Relaxed crystal structures

NiFe(PO4)F (C2/c), relaxed in PBE+U:
{"group": "C2/c", "cell": {"a": 7.618, "b": 7.629, "c": 7.576, "beta": 119.93}, "sites": [["Ni", "4b", 0, 0.5, 0], ["Fe", "4c", 0.25, 0.25, 0], ["P", "4e", 0, 0.1265, 0.25], ["O", "8f", 0.1864, 0.0062, 0.3786], ["O", "8f", 0.048, 0.2452, 0.112], ["F", "4e", 0, 0.613, 0.25]]}

NiMn(PO4)F (C2/c), relaxed in PBE+U:
{"group": "C2/c", "cell": {"a": 7.695, "b": 7.713, "c": 7.646, "beta": 120.66}, "sites": [["Ni", "4b", 0, 0.5, 0], ["Mn", "4c", 0.25, 0.25, 0], ["P", "4e", 0, 0.1312, 0.25], ["O", "8f", 0.1866, 0.0109, 0.3743], ["O", "8f", 0.0433, 0.2486, 0.1104], ["F", "4e", 0, 0.609, 0.25]]}

Ni2(AsO4)F (I41/amd), relaxed in PBE+U:
{"group": "I4_1/amd", "origin": 2, "cell": {"a": 5.539, "c": 13.064}, "sites": [["Ni", "8c", 0, 0, 0], ["As", "4b", 0, 0.25, 0.375], ["F", "4a", 0, 0.75, 0.125], ["O", "16h", 0, 0.5063, 0.3024]]}

NiFeVO5 (C2/c), relaxed in PBE+U:
{"group": "C2/c", "cell": {"a": 7.903, "b": 7.905, "c": 7.624, "beta": 123.19}, "sites": [["Ni", "4b", 0, 0.5, 0], ["Fe", "4c", 0.25, 0.25, 0], ["V", "4e", 0, 0.1302, 0.25], ["O", "8f", 0.2007, -0.0001, 0.4113], ["O", "8f", 0.072, 0.2577, 0.1194], ["O", "4e", 0, 0.6471, 0.25]]}
